Relaxed surfaces of NiZn4 (Im-3m)

Miller indices refer to the conventional cell with roughly a = 5.5 Å. A slab's termination, or an adsorbate's site, needn't be the most stable one. Unless it was free, the lattice is the bulk crystal's, which may come from another functional.

A (211) slab (6 Ni and 24 Zn atoms), relaxed in r2SCAN:
30
Lattice="4.7276 0 0 0 7.7202 0 0 0 27.3517" pbc="T T F"
Zn 0.163 7.595 7.947
Ni 2.518 7.595 8.278
Zn 1.303 2.025 8.711
Zn 1.303 5.445 8.711
Zn 3.676 1.83 9.096
Zn 3.675 5.639 9.093
Ni 0.08 3.735 10.136
Zn 2.431 3.735 10.332
Zn 2.394 7.594 10.552
Zn 0.728 1.798 11.471
Zn 0.725 5.673 11.47
Zn 3.951 3.733 12.435
Ni 1.509 7.595 12.674
Zn 3.904 7.596 12.7
Zn 2.364 1.804 13.677
Zn 2.364 5.664 13.675
Zn 0.824 3.736 14.652
Ni 3.219 3.735 14.678
Zn 0.777 7.594 14.916
Zn 4.002 1.813 15.881
Zn 3.999 5.658 15.881
Zn 2.334 3.734 16.8
Zn 2.297 7.595 17.02
Ni 4.648 7.595 17.216
Zn 1.052 1.779 18.259
Zn 1.052 5.69 18.256
Zn 3.425 1.585 18.641
Zn 3.424 5.885 18.641
Ni 2.21 3.735 19.074
Zn 4.565 3.735 19.404

A (211) slab (6 Ni and 24 Zn atoms), relaxed in r2SCAN with the first 10 atoms held:
30
Lattice="4.7276 0 0 0 7.7202 0 0 0 26.2374" pbc="T T F"
Zn 2.364 1.93 11.447
Zn 2.364 5.79 11.447
Zn 0.788 0 12.562
Zn 0.788 3.86 12.562
Ni 3.152 3.86 12.562
Zn 3.94 1.93 13.676
Zn 3.94 5.79 13.676
Ni 0 0 14.79
Zn 2.364 0 14.79
Zn 2.364 3.86 14.79
Zn 3.917 1.76 7.289
Zn 3.915 5.961 7.294
Zn 2.325 3.856 7.896
Zn 2.341 0 8.11
Ni 4.689 3.859 8.098
Zn 0.915 2.003 9.216
Zn 0.921 5.716 9.21
Zn 3.934 3.86 10.33
Ni 1.57 7.719 10.325
Zn 3.952 7.719 10.343
Zn 0.831 1.936 15.87
Zn 0.824 5.768 15.853
Zn 4.012 0.138 16.979
Zn 3.839 3.591 17
Ni 1.471 3.838 17.074
Zn 2.34 1.867 18.242
Zn 0.047 5.508 18.396
Zn 2.413 5.259 18.695
Ni 3.294 7.423 19.081
Zn 0.939 7.707 19.18

A (110) slab (8 Ni and 32 Zn atoms), relaxed in r2SCAN with the first 16 atoms held:
40
Lattice="4.7276 0 0 -1.5759 8.9145 0 0 0 29.4204" pbc="T T F"
Ni 0 0 12.78
Zn 2.364 0 12.78
Zn 0.788 2.229 12.78
Zn -0.788 4.457 12.78
Ni 1.576 4.457 12.78
Zn 2.364 6.686 12.78
Zn 3.94 1.114 14.71
Zn 2.364 3.343 14.71
Zn 0.788 5.572 14.71
Zn -0.788 7.8 14.71
Zn 2.364 0 16.64
Zn 0.788 2.229 16.64
Ni 3.152 2.229 16.64
Zn -0.788 4.457 16.64
Ni 0 6.686 16.64
Zn 2.364 6.686 16.64
Zn 4.716 0.005 8.282
Zn 1.587 4.453 8.282
Zn 2.364 6.686 8.848
Zn 2.355 0.003 8.852
Zn 0.788 2.229 8.852
Ni 3.152 2.229 8.933
Zn -0.779 4.454 8.852
Ni 0 6.686 8.932
Zn 3.928 1.133 10.872
Zn 2.375 3.324 10.872
Zn 0.776 5.588 10.871
Zn -0.776 7.784 10.871
Zn 3.955 1.148 18.589
Zn 2.349 3.309 18.589
Zn 0.737 5.572 18.565
Zn -0.737 7.799 18.565
Zn 2.364 6.686 20.403
Zn 2.436 0.113 20.521
Zn 3.867 4.344 20.521
Ni 1.512 4.466 20.458
Ni -1.512 8.906 20.458
Zn 0.788 2.229 20.584
Zn 0.716 5.685 22.265
Zn -0.716 7.686 22.265

A (321) slab (16 Ni and 64 Zn atoms), relaxed in r2SCAN with the first 24 atoms held:
80
Lattice="9.4553 0 0 3.1518 11.7928 0 0 0 25.6518" pbc="T T F"
Zn 2.364 1.264 11.367
Zn 7.091 1.264 11.367
Zn 3.94 7.16 11.367
Zn 8.667 7.16 11.367
Zn 3.94 3.369 12.096
Zn 8.667 3.369 12.096
Ni 3.152 9.266 12.096
Zn 5.516 9.266 12.096
Ni 7.879 9.266 12.096
Zn 10.243 9.266 12.096
Zn 5.516 5.475 12.826
Zn 10.243 5.475 12.826
Zn 7.091 11.372 12.826
Zn 11.819 11.372 12.826
Zn 0.788 1.685 13.555
Ni 3.152 1.685 13.555
Zn 5.516 1.685 13.555
Ni 7.879 1.685 13.555
Zn 2.364 7.581 13.555
Zn 7.091 7.581 13.555
Zn 2.364 3.791 14.285
Zn 7.091 3.791 14.285
Zn 3.94 9.687 14.285
Zn 8.667 9.687 14.285
Zn 2.887 6.448 7.32
Zn 4.359 8.427 7.466
Zn 2.612 2.384 7.835
Ni 6.662 8.138 7.85
Ni 11.378 8.609 7.757
Zn 8.979 8.601 7.88
Zn 3.394 10.638 7.986
Zn 5.942 10.44 8.201
Zn 10.307 10.705 8.359
Zn 3.683 4.479 8.509
Zn 7.975 6.318 8.764
Zn 8.785 0.934 8.928
Zn 5.354 6.468 8.881
Zn 10.483 6.683 9.044
Ni 1.677 0.639 9.081
Zn 4.077 0.688 9.141
Ni 6.437 1.007 9.213
Zn 7.814 3.174 9.438
Zn 0.916 2.898 9.761
Zn 5.266 2.936 9.804
Zn 7.164 8.912 9.932
Zn 2.373 8.835 9.977
Ni 9.335 5.009 10.456
Ni 4.627 5.058 10.647
Zn 8.778 10.964 10.595
Zn 2.258 5.023 10.699
Zn 3.99 10.957 10.691
Zn 6.958 5.137 10.798
Zn 8.801 5.814 14.854
Ni 1.676 5.893 15.005
Zn 4.045 5.928 14.952
Zn 5.465 11.787 14.961
Zn 10.132 11.779 15.057
Ni 6.424 5.941 15.196
Zn 8.594 2.039 15.72
Zn 3.93 2.116 15.675
Zn 10.493 8.014 15.847
Zn 5.387 8.052 15.891
Zn 7.945 7.776 16.213
Ni 9.322 9.944 16.438
Zn 11.682 10.262 16.511
Zn 5.275 4.268 16.608
Ni 4.626 10.311 16.57
Zn 6.974 10.017 16.724
Zn 10.404 4.482 16.771
Zn 7.784 4.633 16.888
Zn 2.62 6.472 17.143
Zn 5.452 0.246 17.293
Zn 0.361 0.51 17.451
Zn 2.909 0.313 17.666
Zn 6.78 2.35 17.772
Ni 9.096 2.813 17.802
Zn 3.692 8.566 17.817
Ni 4.381 2.342 17.894
Zn 1.945 2.523 18.186
Zn 3.417 4.503 18.332
